Computed properties of Li2InAlSe2S2 (C2)

This crystal was derived from Li2InAlSe4 (I-4; itself a constructed crystal) by replacing 50% of the Se by S in an ordered pattern.

Our DFT code relaxed the cell in r2SCAN, with our DFT code's soft PAW datasets, plane waves to 500 eV, Gaussian smearing of 0.02 eV. That geometry also served for the hybrid HSE06 (VASP). A copy was also relaxed with PBEsol (our DFT code).

Computing times, on virtual CPUs of a shared AMD EPYC server
Method | k-points | One run
r2SCAN (our DFT code) | 6×6×6 | 1.7 min on 1 CPU
PBEsol (our DFT code) | 6×6×6 | 62 s on 1 CPU
r2SCAN+D3(BJ) (our DFT code) | 6×6×6 | 48 s on 1 CPU
HSE06 (VASP) | 3×3×3 | not given
DD-PBE0 (our DFT code) | 3×3×3 | 48 s on 1 CPU
One run is the wall time to compute the 8-atom cell from scratch, at fixed geometry with those k-points, plus any analysis of its bands, orbitals and charges, which differs between methods. One run of DD-PBE0 (our DFT code) leaves out the run for its permittivity.

The formation energy's elemental references include the S8 molecule.

Property | r2SCAN | HSE06 | PBEsol
Band gap (eV) | 3.06 | 3.57 | 2.47
Formation energy (eV/atom) | −1.238 | n/a | −1.035
Volume per atom (Å³) | 22.93 | n/a | 22.53
Mean static permittivity | 7.5 | n/a | 8.0
Bulk modulus (GPa) | n/a | n/a | 40
Harmonic-mean electron mass (m_e) | 0.341 | n/a | 0.294

In r2SCAN the gap is direct; the valence edge is mainly Se p and S p. Local-orbital vdW-DF2 in the program SIESTA disagrees on the volume per atom, giving 24.70 Å³.

At 0 K, r2SCAN finds no imaginary vibration at the zone centre. Its r2SCAN energy of mixing from Li2InAlSe4 and Li2InAlS4 in the I-4 structure is +4 meV/atom.

data_Li2InAlSe2S2
_symmetry_space_group_name_H-M 'C2'
_symmetry_Int_Tables_number 5
_cell_length_a 8.173
_cell_length_b 10.963
_cell_length_c 5.728
_cell_angle_alpha 90
_cell_angle_beta 134.38
_cell_angle_gamma 90
loop_
_atom_site_label
_atom_site_fract_x
_atom_site_fract_y
_atom_site_fract_z
Li1 0 0.9858 0
Li2 0 0.7614 0.5
Al1 0 0.2547 0.5
S1 0.2306 0.3678 0.4975
Se1 0.2682 0.6318 0.0174
In1 0 0.4988 0